Relaxed structures from a DFT study of Mo(CO)6 adsorbed on β-Si3N4(0001) with 6.0 F and 6.0 NH per nm²

They can include metastable forms and reference structures, such as a clean host or a free molecule. Learned potentials proposed many of the starting structures, and made any amorphous part.

A slab (C6F9H27MoN60O6Si45), relaxed in r2SCAN+rVV10 with the first 60 atoms held:
154
Lattice="13.1581 0 0 -6.5791 11.3953 0 0 0 29" pbc="T T F"
H 10.907 0.976 5
H 6.859 1.361 5
H 1.971 1.461 5
H 4.328 4.775 5
H 0.28 5.159 5
H 8.55 5.26 5
H -2.251 8.573 5
H 6.859 8.957 5
H 1.971 9.058 5
H 4.546 1.866 5.36
H -0.657 2.727 5.36
H 9.268 3.005 5.359
H -2.033 5.664 5.36
H 5.922 6.525 5.36
H 2.689 6.803 5.359
H 4.546 9.463 5.36
H -0.657 10.323 5.36
H -3.89 10.602 5.359
N 8.772 0 6.197
Si 10.487 0.212 6.197
Si 7.731 1.379 6.197
Si 1.52 2.207 6.197
N -0.203 2.392 6.197
N 4.609 2.426 6.197
N 8.752 2.779 6.197
N 2.193 3.798 6.197
Si 3.908 4.011 6.197
Si 1.152 5.177 6.197
Si 8.099 6.006 6.197
N -1.97 6.225 6.197
N 6.376 6.191 6.197
N 2.173 6.577 6.197
N -4.386 7.597 6.197
Si -2.672 7.809 6.197
Si 7.731 8.975 6.197
Si 1.52 9.804 6.197
N -0.203 9.989 6.197
N 4.609 10.023 6.197
N -4.406 10.375 6.197
N 4.386 0 7.649
N 10.985 1.02 7.649
N 1.97 1.372 7.649
N 6.782 1.406 7.649
Si 5.059 1.591 7.649
Si -1.152 2.42 7.649
Si 9.251 3.586 7.649
N -2.193 3.799 7.649
N 4.406 4.818 7.649
N 0.203 5.205 7.649
N 8.549 5.171 7.649
Si -1.52 5.389 7.649
Si 5.427 6.218 7.649
Si 2.672 7.384 7.649
N 4.386 7.597 7.649
N -2.173 8.617 7.649
N 1.97 8.969 7.649
N 6.782 9.003 7.649
Si 5.059 9.188 7.649
Si -1.152 10.017 7.649
Si -3.908 11.183 7.649
N 8.772 0 9.107
Si 10.489 0.203 9.093
Si 7.738 1.385 9.093
Si 1.509 2.211 9.092
N -0.219 2.386 9.104
N 4.622 2.416 9.105
N 8.755 2.794 9.103
N 2.193 3.798 9.104
Si 3.91 4 9.093
Si 1.16 5.184 9.092
Si 8.089 6.01 9.092
N -1.957 6.215 9.104
N 6.361 6.184 9.104
N 2.176 6.593 9.104
N -4.386 7.597 9.103
Si -2.67 7.799 9.092
Si 7.739 8.982 9.092
Si 1.51 9.807 9.093
N -0.218 9.984 9.104
N 4.621 10.013 9.104
N -4.404 10.392 9.104
N 10.947 1.03 10.538
N 1.993 1.399 10.537
N 6.793 1.369 10.538
N 4.371 4.825 10.537
N 0.215 5.172 10.537
N 8.575 5.198 10.536
N -2.21 8.625 10.536
N 1.997 8.997 10.538
N 6.793 8.967 10.536
Si 5.076 1.588 10.571
Si -1.163 2.407 10.571
Si 9.245 3.603 10.569
Si -1.502 5.389 10.57
Si 5.418 6.203 10.57
Si 2.666 7.401 10.571
Si 5.077 9.184 10.569
Si -1.164 10.004 10.569
Si -3.916 11.199 10.57
N 4.384 0 10.671
N -2.192 3.8 10.67
N 4.387 7.595 10.671
N -0.143 2.354 11.946
N 4.611 2.498 11.946
N 8.691 2.745 11.94
N 6.438 6.151 11.945
N -1.967 6.299 11.945
N 2.11 6.543 11.946
N -0.144 9.952 11.941
N 4.611 10.093 11.941
N -4.472 10.341 11.945
Si 10.467 0.226 11.981
Si 7.729 1.355 11.981
Si 1.545 2.218 11.982
Si 3.886 4.027 11.982
Si 1.149 5.15 11.982
Si 8.126 6.016 11.981
Si -2.694 7.827 11.981
Si 7.726 8.947 11.981
Si 1.541 9.815 11.981
N 8.772 0 12.146
N 2.193 3.799 12.134
N -4.386 7.597 12.133
H 4.626 1.969 12.81
H -0.608 2.606 12.81
H 9.099 3.049 12.816
H -1.95 5.772 12.81
H 5.974 6.399 12.81
H 2.56 6.821 12.81
H 4.669 9.587 12.816
H -0.611 10.153 12.816
H -4.024 10.619 12.81
F 10.935 1.053 13.264
F 6.779 1.347 13.264
F 2.044 1.4 13.256
F 4.345 4.869 13.256
F 0.19 5.127 13.256
F 8.625 5.197 13.253
F -2.234 8.67 13.253
F 6.767 8.924 13.253
F 2.024 8.996 13.264
O 9.102 2.628 15.067
O 4.3 9.807 15.079
O -0.239 10.364 15.069
C 8.98 1.68 15.693
C 3.537 10.384 15.704
C 0.639 10.74 15.695
Mo 8.767 0.009 16.863
C 7.418 1.025 18.037
C 10.308 0.67 18.054
C 1.979 9.743 18.057
O 11.162 1.037 18.715
O 6.669 1.589 18.687
O 1.864 8.822 18.72

A slab (C6F9H27MoN60O6Si45), relaxed in r2SCAN+rVV10 with the first 60 atoms held:
154
Lattice="13.1581 0 0 -6.5791 11.3953 0 0 0 29" pbc="T T F"
H 10.907 0.976 5
H 6.859 1.361 5
H 1.971 1.461 5
H 4.328 4.775 5
H 0.28 5.159 5
H 8.55 5.26 5
H -2.251 8.573 5
H 6.859 8.957 5
H 1.971 9.058 5
H 4.546 1.866 5.36
H -0.657 2.727 5.36
H 9.268 3.005 5.359
H -2.033 5.664 5.36
H 5.922 6.525 5.36
H 2.689 6.803 5.359
H 4.546 9.463 5.36
H -0.657 10.323 5.36
H -3.89 10.602 5.359
N 8.772 0 6.197
Si 10.487 0.212 6.197
Si 7.731 1.379 6.197
Si 1.52 2.207 6.197
N -0.203 2.392 6.197
N 4.609 2.426 6.197
N 8.752 2.779 6.197
N 2.193 3.798 6.197
Si 3.908 4.011 6.197
Si 1.152 5.177 6.197
Si 8.099 6.006 6.197
N -1.97 6.225 6.197
N 6.376 6.191 6.197
N 2.173 6.577 6.197
N -4.386 7.597 6.197
Si -2.672 7.809 6.197
Si 7.731 8.975 6.197
Si 1.52 9.804 6.197
N -0.203 9.989 6.197
N 4.609 10.023 6.197
N -4.406 10.375 6.197
N 4.386 0 7.649
N 10.985 1.02 7.649
N 1.97 1.372 7.649
N 6.782 1.406 7.649
Si 5.059 1.591 7.649
Si -1.152 2.42 7.649
Si 9.251 3.586 7.649
N -2.193 3.799 7.649
N 4.406 4.818 7.649
N 0.203 5.205 7.649
N 8.549 5.171 7.649
Si -1.52 5.389 7.649
Si 5.427 6.218 7.649
Si 2.672 7.384 7.649
N 4.386 7.597 7.649
N -2.173 8.617 7.649
N 1.97 8.969 7.649
N 6.782 9.003 7.649
Si 5.059 9.188 7.649
Si -1.152 10.017 7.649
Si -3.908 11.183 7.649
N 8.772 0 9.103
Si 10.488 0.202 9.092
Si 7.739 1.385 9.092
Si 1.51 2.211 9.093
N -0.218 2.387 9.104
N 4.621 2.416 9.103
N 8.754 2.794 9.104
N 2.193 3.798 9.107
Si 3.909 4.001 9.093
Si 1.159 5.184 9.093
Si 8.088 6.009 9.093
N -1.957 6.214 9.105
N 6.36 6.184 9.105
N 2.176 6.592 9.104
N -4.386 7.597 9.104
Si -2.669 7.799 9.092
Si 7.739 8.982 9.092
Si 1.51 9.807 9.092
N -0.218 9.982 9.104
N 4.622 10.013 9.104
N -4.404 10.392 9.104
N 10.948 1.028 10.536
N 1.997 1.399 10.538
N 6.793 1.37 10.535
N 4.368 4.828 10.538
N 0.214 5.167 10.538
N 8.572 5.197 10.537
N -2.207 8.623 10.537
N 1.995 8.996 10.536
N 6.794 8.97 10.537
Si 5.077 1.587 10.568
Si -1.164 2.407 10.569
Si 9.242 3.602 10.57
Si -1.503 5.386 10.571
Si 5.416 6.205 10.571
Si 2.666 7.401 10.57
Si 5.077 9.187 10.571
Si -1.161 10.001 10.571
Si -3.913 11.199 10.571
N 10.963 3.799 10.67
N 4.387 7.598 10.671
N -2.192 11.393 10.67
N -0.144 2.355 11.941
N 4.611 2.496 11.939
N 8.687 2.744 11.945
N 6.436 6.152 11.947
N -1.968 6.296 11.947
N 2.111 6.543 11.942
N -0.141 9.949 11.946
N 4.612 10.097 11.945
N -4.469 10.341 11.946
Si 10.464 0.23 11.981
Si 7.727 1.35 11.98
Si 1.54 2.217 11.981
Si 3.888 4.023 11.981
Si 1.15 5.152 11.982
Si 8.124 6.016 11.982
Si -2.693 7.825 11.982
Si 7.728 8.948 11.982
Si 1.546 9.814 11.981
N 8.772 0 12.133
N 2.193 3.797 12.146
N -4.386 7.596 12.134
H 4.672 1.991 12.815
H -0.611 2.558 12.816
H 9.134 3.022 12.81
H -1.952 5.768 12.81
H 5.971 6.403 12.81
H 2.521 6.845 12.818
H 4.63 9.571 12.81
H -0.605 10.198 12.81
H -4.017 10.617 12.809
F 10.924 1.073 13.253
F 6.767 1.327 13.253
F 2.022 1.397 13.263
F 4.356 4.85 13.264
F 0.198 5.141 13.264
F 8.623 5.198 13.256
F -2.235 8.667 13.256
F 6.769 8.925 13.256
F 2.046 8.995 13.254
O 4.319 2.15 15.036
O -0.249 2.746 15.072
O 2.497 6.359 15.106
C 3.552 2.718 15.665
C 0.643 3.091 15.699
C 2.398 5.405 15.726
Mo 2.215 3.705 16.862
C 2.024 1.995 17.986
C 3.784 4.325 18.039
C 0.9 4.671 18.115
O 1.918 1.039 18.6
O 4.656 4.668 18.689
O 0.175 5.2 18.819

A slab (C6F9H27MoN60O6Si45), relaxed in r2SCAN+rVV10 with the first 60 atoms held:
154
Lattice="13.1581 0 0 -6.5791 11.3953 0 0 0 29" pbc="T T F"
H 10.907 0.976 5
H 6.859 1.361 5
H 1.971 1.461 5
H 4.328 4.775 5
H 0.28 5.159 5
H 8.55 5.26 5
H -2.251 8.573 5
H 6.859 8.957 5
H 1.971 9.058 5
H 4.546 1.866 5.36
H -0.657 2.727 5.36
H 9.268 3.005 5.359
H -2.033 5.664 5.36
H 5.922 6.525 5.36
H 2.689 6.803 5.359
H 4.546 9.463 5.36
H -0.657 10.323 5.36
H -3.89 10.602 5.359
N 8.772 0 6.197
Si 10.487 0.212 6.197
Si 7.731 1.379 6.197
Si 1.52 2.207 6.197
N -0.203 2.392 6.197
N 4.609 2.426 6.197
N 8.752 2.779 6.197
N 2.193 3.798 6.197
Si 3.908 4.011 6.197
Si 1.152 5.177 6.197
Si 8.099 6.006 6.197
N -1.97 6.225 6.197
N 6.376 6.191 6.197
N 2.173 6.577 6.197
N -4.386 7.597 6.197
Si -2.672 7.809 6.197
Si 7.731 8.975 6.197
Si 1.52 9.804 6.197
N -0.203 9.989 6.197
N 4.609 10.023 6.197
N -4.406 10.375 6.197
N 4.386 0 7.649
N 10.985 1.02 7.649
N 1.97 1.372 7.649
N 6.782 1.406 7.649
Si 5.059 1.591 7.649
Si -1.152 2.42 7.649
Si 9.251 3.586 7.649
N -2.193 3.799 7.649
N 4.406 4.818 7.649
N 0.203 5.205 7.649
N 8.549 5.171 7.649
Si -1.52 5.389 7.649
Si 5.427 6.218 7.649
Si 2.672 7.384 7.649
N 4.386 7.597 7.649
N -2.173 8.617 7.649
N 1.97 8.969 7.649
N 6.782 9.003 7.649
Si 5.059 9.188 7.649
Si -1.152 10.017 7.649
Si -3.908 11.183 7.649
N 8.771 -0.001 9.104
Si 10.488 0.201 9.092
Si 7.738 1.385 9.092
Si 1.509 2.21 9.093
N -0.219 2.386 9.104
N 4.622 2.417 9.103
N 8.754 2.793 9.104
N 2.193 3.798 9.103
Si 3.909 4.001 9.092
Si 1.16 5.184 9.092
Si 8.089 6.011 9.092
N -1.959 6.215 9.103
N 6.36 6.186 9.105
N 2.178 6.592 9.105
N -4.386 7.598 9.104
Si -2.67 7.8 9.093
Si 7.739 8.983 9.093
Si 1.509 9.807 9.093
N -0.219 9.984 9.105
N 4.621 10.012 9.105
N -4.404 10.392 9.104
N 10.947 1.028 10.536
N 1.99 1.396 10.538
N 6.792 1.372 10.537
N 4.372 4.826 10.537
N 0.213 5.169 10.534
N 8.574 5.198 10.534
N -2.207 8.624 10.537
N 1.993 8.995 10.538
N 6.794 8.973 10.539
Si 5.076 1.588 10.568
Si -1.166 2.405 10.569
Si 9.243 3.603 10.569
Si -1.503 5.385 10.567
Si 5.419 6.204 10.573
Si 2.665 7.4 10.572
Si 5.077 9.186 10.572
Si -1.163 10.003 10.572
Si -3.914 11.198 10.572
N 4.385 0.001 10.67
N 10.963 3.797 10.668
N 4.388 7.596 10.676
N -0.148 2.354 11.945
N 4.609 2.499 11.943
N 8.685 2.747 11.944
N 6.441 6.144 11.949
N -1.969 6.292 11.941
N 2.107 6.541 11.946
N -0.145 9.955 11.948
N 4.612 10.098 11.947
N -4.462 10.34 11.95
Si 10.463 0.23 11.982
Si 7.728 1.352 11.98
Si 1.537 2.219 11.979
Si 3.88 4.027 11.977
Si 1.144 5.149 11.98
Si 8.13 6.016 11.981
Si -2.691 7.821 11.981
Si 7.731 8.95 11.983
Si 1.541 9.815 11.983
N 8.771 0 12.134
N 2.189 3.797 12.125
N -4.385 7.598 12.131
H 4.583 1.949 12.792
H -0.613 2.599 12.811
H 9.104 3.048 12.816
H -1.941 5.77 12.808
H 5.978 6.386 12.816
H 2.537 6.832 12.815
H 4.64 9.575 12.813
H -0.616 10.208 12.809
H -3.964 10.583 12.799
F 8.651 5.2 13.246
F 10.922 1.071 13.257
F 6.778 1.333 13.262
F 2.029 1.411 13.265
F 4.33 4.863 13.261
F 0.183 5.126 13.251
F -2.225 8.643 13.261
F 6.769 8.923 13.255
F 2.043 8.997 13.256
O -2.221 11.331 14.265
O 6.634 3.866 14.96
C 4.409 0.727 15.094
O 2.069 3.783 15.404
C 5.871 3.234 15.522
C 2.949 3.179 15.806
Mo 4.518 2.101 16.591
C 6.079 1.036 17.396
C 3.179 0.98 17.67
O 6.947 0.441 17.837
C 4.642 3.45 18.145
O 2.433 0.353 18.263
O 4.711 4.188 19.012

A slab (C6F9H27MoN60O6Si45), relaxed in r2SCAN+rVV10 with the first 60 atoms held:
154
Lattice="13.1581 0 0 -6.5791 11.3953 0 0 0 29" pbc="T T F"
H 10.907 0.976 5
H 6.859 1.361 5
H 1.971 1.461 5
H 4.328 4.775 5
H 0.28 5.159 5
H 8.55 5.26 5
H -2.251 8.573 5
H 6.859 8.957 5
H 1.971 9.058 5
H 4.546 1.866 5.36
H -0.657 2.727 5.36
H 9.268 3.005 5.359
H -2.033 5.664 5.36
H 5.922 6.525 5.36
H 2.689 6.803 5.359
H 4.546 9.463 5.36
H -0.657 10.323 5.36
H -3.89 10.602 5.359
N 8.772 0 6.197
Si 10.487 0.212 6.197
Si 7.731 1.379 6.197
Si 1.52 2.207 6.197
N -0.203 2.392 6.197
N 4.609 2.426 6.197
N 8.752 2.779 6.197
N 2.193 3.798 6.197
Si 3.908 4.011 6.197
Si 1.152 5.177 6.197
Si 8.099 6.006 6.197
N -1.97 6.225 6.197
N 6.376 6.191 6.197
N 2.173 6.577 6.197
N -4.386 7.597 6.197
Si -2.672 7.809 6.197
Si 7.731 8.975 6.197
Si 1.52 9.804 6.197
N -0.203 9.989 6.197
N 4.609 10.023 6.197
N -4.406 10.375 6.197
N 4.386 0 7.649
N 10.985 1.02 7.649
N 1.97 1.372 7.649
N 6.782 1.406 7.649
Si 5.059 1.591 7.649
Si -1.152 2.42 7.649
Si 9.251 3.586 7.649
N -2.193 3.799 7.649
N 4.406 4.818 7.649
N 0.203 5.205 7.649
N 8.549 5.171 7.649
Si -1.52 5.389 7.649
Si 5.427 6.218 7.649
Si 2.672 7.384 7.649
N 4.386 7.597 7.649
N -2.173 8.617 7.649
N 1.97 8.969 7.649
N 6.782 9.003 7.649
Si 5.059 9.188 7.649
Si -1.152 10.017 7.649
Si -3.908 11.183 7.649
N 8.772 0 9.105
Si 10.488 0.202 9.092
Si 7.739 1.386 9.093
Si 1.51 2.211 9.092
N -0.218 2.388 9.104
N 4.622 2.416 9.103
N 8.755 2.795 9.103
N 2.193 3.799 9.105
Si 3.91 4 9.093
Si 1.16 5.184 9.092
Si 8.088 6.01 9.093
N -1.958 6.214 9.104
N 6.36 6.185 9.103
N 2.176 6.592 9.104
N -4.386 7.597 9.105
Si -2.67 7.799 9.092
Si 7.739 8.982 9.092
Si 1.51 9.808 9.092
N -0.218 9.984 9.104
N 4.621 10.013 9.104
N -4.403 10.391 9.104
N 10.95 1.028 10.536
N 1.994 1.398 10.536
N 6.794 1.374 10.538
N 4.372 4.825 10.538
N 0.214 5.171 10.537
N 8.571 5.197 10.538
N -2.208 8.625 10.537
N 1.994 8.995 10.537
N 6.793 8.969 10.536
Si 5.077 1.589 10.569
Si -1.162 2.406 10.57
Si 9.244 3.603 10.569
Si -1.502 5.388 10.571
Si 5.416 6.204 10.569
Si 2.665 7.4 10.571
Si 5.076 9.185 10.57
Si -1.162 10.003 10.571
Si -3.914 11.199 10.57
N 4.386 0 10.672
N -2.193 3.799 10.671
N 4.386 7.597 10.671
N -0.141 2.356 11.944
N 4.609 2.495 11.943
N 8.694 2.744 11.942
N 6.436 6.157 11.943
N -1.969 6.298 11.946
N 2.11 6.541 11.946
N -0.14 9.952 11.946
N 4.61 10.095 11.944
N -4.468 10.34 11.944
Si 10.466 0.23 11.981
Si 7.731 1.353 11.981
Si 1.545 2.217 11.981
Si 3.886 4.024 11.982
Si 1.148 5.148 11.982
Si 8.121 6.018 11.981
Si -2.695 7.827 11.982
Si 7.726 8.949 11.981
Si 1.547 9.816 11.982
N 8.773 0.001 12.135
N 2.194 3.798 12.136
N -4.387 7.597 12.135
H 4.587 1.958 12.802
H -0.608 2.589 12.812
H 9.171 2.992 12.8
H -1.946 5.772 12.811
H 5.983 6.445 12.801
H 2.553 6.824 12.811
H 4.642 9.574 12.812
H -0.607 10.194 12.811
H -4.032 10.628 12.812
F 10.931 1.071 13.252
F 6.775 1.337 13.262
F 2.042 1.394 13.252
F 4.349 4.862 13.262
F 0.188 5.126 13.256
F 8.614 5.199 13.262
F -2.234 8.67 13.256
F 6.765 8.931 13.252
F 2.046 8.995 13.256
O 4.488 2.223 15.078
O 9.044 2.77 15.054
O 6.285 6.432 15.061
C 5.26 2.797 15.695
C 8.164 3.146 15.678
C 6.407 5.482 15.684
Mo 6.618 3.809 16.85
C 6.831 2.144 18.038
C 5.083 4.473 18.048
C 7.971 4.818 18.026
O 6.951 1.22 18.697
O 4.232 4.843 18.711
O 8.722 5.378 18.677
